Relaxed crystal structures

PbI2 (R-3m), relaxed in PBE:
{"group": "R-3m", "cell": {"a": 4.674, "c": 47.141}, "sites": [["Pb", "3a", 0, 0, 0], ["Pb", "3b", 0, 0, 0.5], ["I", "6c", 0, 0, 0.1272], ["I", "6c", 0, 0, 0.2939]]}

PbI2 (I4/mcm), relaxed in PBE:
{"group": "I4/mcm", "cell": {"a": 7.691, "c": 7.902}, "sites": [["Pb", "4a", 0, 0, 0.25], ["I", "8h", 0.1841, 0.6841, 0]]}

PbI2 (P31c), relaxed in PBE:
{"group": "P31c", "cell": {"a": 8.139, "c": 14.94}, "sites": [["Pb", "2a", 0, 0, 0.28], ["Pb", "2b", "1/3", "2/3", 0.0263], ["Pb", "2b", "1/3", "2/3", 0.3028], ["I", "6c", 0.3143, 0.0064, -0.082], ["I", "6c", 0.0213, 0.6645, 0.166]]}

PbI2 (P42/nmc), relaxed in PBE:
{"group": "P4_2/nmc", "origin": 1, "cell": {"a": 5.629, "c": 8.243}, "sites": [["Pb", "2a", 0, 0, 0], ["I", "4d", 0, 0.5, 0.1981]]}

PbI2 (Pbcn), relaxed in PBE:
{"group": "Pbcn", "cell": {"a": 7.545, "b": 9.139, "c": 8.177}, "sites": [["Pb", "4c", 0, 0.1347, 0.25], ["I", "8d", 0.2434, 0.106, 0.5778]]}
